Relaxed surfaces of HfZr4N4 (I4/m)

Miller indices refer to the conventional cell with roughly a = 7.2 Å, c = 4.7 Å. A slab's termination, or an adsorbate's site, needn't be the most stable one. Unless it was free, the lattice is the bulk crystal's, which may come from another functional.

A (001) slab (4 Hf, 16 N and 16 Zr atoms), relaxed in RPBE:
36
Lattice="7.2415 0 0 0 7.2415 0 0 0 22.0322" pbc="T T F"
N 5.079 0.732 7.435
N 0.732 2.163 7.435
N 6.509 5.079 7.435
N 2.163 6.509 7.435
Hf 0 0 7.575
Zr 2.825 1.351 7.618
Zr 5.891 2.825 7.618
Zr 1.351 4.416 7.618
Zr 4.416 5.891 7.618
N 2.907 1.46 9.835
N 5.781 2.907 9.835
Hf 3.621 3.621 9.813
N 1.46 4.335 9.835
N 4.335 5.781 9.835
Zr 5.033 0.745 9.867
Zr 0.745 2.209 9.867
Zr 6.496 5.033 9.867
Zr 2.209 6.496 9.867
Hf 0 0 12.22
N 5.081 0.714 12.197
Zr 2.875 1.412 12.166
N 0.714 2.161 12.197
Zr 5.83 2.875 12.166
Zr 1.412 4.366 12.166
N 6.527 5.081 12.197
Zr 4.366 5.83 12.166
N 2.161 6.527 12.197
Zr 4.972 0.795 14.415
Zr 0.795 2.27 14.415
Zr 6.446 4.972 14.415
Zr 2.27 6.446 14.415
Hf 3.621 3.621 14.457
N 2.888 1.458 14.597
N 5.783 2.888 14.597
N 1.458 4.353 14.597
N 4.353 5.783 14.597

A (001) slab with H added as an adsorbate (1 H, 4 Hf, 16 N and 16 Zr atoms), relaxed in RPBE with the first 18 atoms held:
37
Lattice="7.2415 0 0 0 7.2415 0 0 0 22.0322" pbc="T T F"
N 5.079 0.732 6.185
N 0.732 2.163 6.185
N 6.509 5.079 6.185
N 2.163 6.509 6.185
Hf 0 0 6.325
Zr 2.825 1.351 6.368
Zr 5.891 2.825 6.368
Zr 1.351 4.416 6.368
Zr 4.416 5.891 6.368
Zr 5.033 0.745 8.617
N 2.907 1.46 8.585
Zr 0.745 2.209 8.617
N 5.781 2.907 8.585
Hf 3.621 3.621 8.563
N 1.46 4.335 8.585
Zr 6.496 5.033 8.617
N 4.335 5.781 8.585
Zr 2.209 6.496 8.617
Hf 0 0 10.931
Zr 2.878 1.413 10.912
Zr 5.829 2.878 10.912
Zr 1.413 4.364 10.912
Zr 4.364 5.829 10.912
N 5.08 0.718 10.952
N 0.718 2.161 10.952
N 6.523 5.08 10.952
N 2.161 6.523 10.952
H 0 0 13.059
Zr 4.969 0.79 13.168
Zr 0.79 2.272 13.168
Hf 3.621 3.621 13.218
Zr 6.451 4.969 13.168
Zr 2.272 6.451 13.168
N 2.892 1.462 13.349
N 5.78 2.892 13.349
N 1.462 4.35 13.349
N 4.35 5.78 13.349

A (001) slab with H added as an adsorbate (1 H, 4 Hf, 16 N and 16 Zr atoms), relaxed in RPBE with the first 18 atoms held:
37
Lattice="7.2415 0 0 0 7.2415 0 0 0 22.0322" pbc="T T F"
N 5.079 0.732 6.185
N 0.732 2.163 6.185
N 6.509 5.079 6.185
N 2.163 6.509 6.185
Hf 0 0 6.325
Zr 2.825 1.351 6.368
Zr 5.891 2.825 6.368
Zr 1.351 4.416 6.368
Zr 4.416 5.891 6.368
Zr 5.033 0.745 8.617
N 2.907 1.46 8.585
Zr 0.745 2.209 8.617
N 5.781 2.907 8.585
Hf 3.621 3.621 8.563
N 1.46 4.335 8.585
Zr 6.496 5.033 8.617
N 4.335 5.781 8.585
Zr 2.209 6.496 8.617
N 5.078 0.716 10.949
Zr 2.87 1.396 10.909
N 0.716 2.17 10.944
Zr 5.832 2.879 10.924
Zr 1.412 4.377 10.902
Zr 4.375 5.824 10.923
N 6.525 5.082 10.964
N 2.168 6.52 10.96
Hf 0.002 7.235 10.962
Zr 0.809 2.266 13.138
Zr 4.949 0.788 13.152
Hf 3.658 3.633 13.196
Zr 6.515 5.017 13.22
Zr 2.209 6.429 13.21
N 2.889 1.462 13.333
N 1.497 4.293 13.28
N 5.803 2.888 13.366
N 4.351 5.795 13.365
H 0.368 6.506 14.389

A (001) slab with H added as an adsorbate (1 H, 4 Hf, 16 N and 16 Zr atoms), relaxed in RPBE with the first 18 atoms held:
37
Lattice="7.2415 0 0 0 7.2415 0 0 0 22.0322" pbc="T T F"
N 5.079 0.732 6.185
N 0.732 2.163 6.185
N 6.509 5.079 6.185
N 2.163 6.509 6.185
Hf 0 0 6.325
Zr 2.825 1.351 6.368
Zr 5.891 2.825 6.368
Zr 1.351 4.416 6.368
Zr 4.416 5.891 6.368
Zr 5.033 0.745 8.617
N 2.907 1.46 8.585
Zr 0.745 2.209 8.617
N 5.781 2.907 8.585
Hf 3.621 3.621 8.563
N 1.46 4.335 8.585
Zr 6.496 5.033 8.617
N 4.335 5.781 8.585
Zr 2.209 6.496 8.617
N 5.075 0.719 10.948
Zr 2.862 1.4 10.918
N 0.719 2.167 10.948
Zr 5.841 2.862 10.917
Zr 1.4 4.38 10.917
N 6.522 5.074 10.949
Zr 4.38 5.841 10.917
N 2.167 6.522 10.948
Hf 0 0 10.973
Zr 4.967 0.795 13.168
Zr 0.795 2.274 13.168
Zr 6.446 4.966 13.168
Zr 2.275 6.445 13.168
N 2.884 1.442 13.317
N 5.798 2.883 13.317
N 1.443 4.357 13.317
N 4.358 5.797 13.317
Hf 3.62 3.62 13.423
H 3.62 3.619 15.318
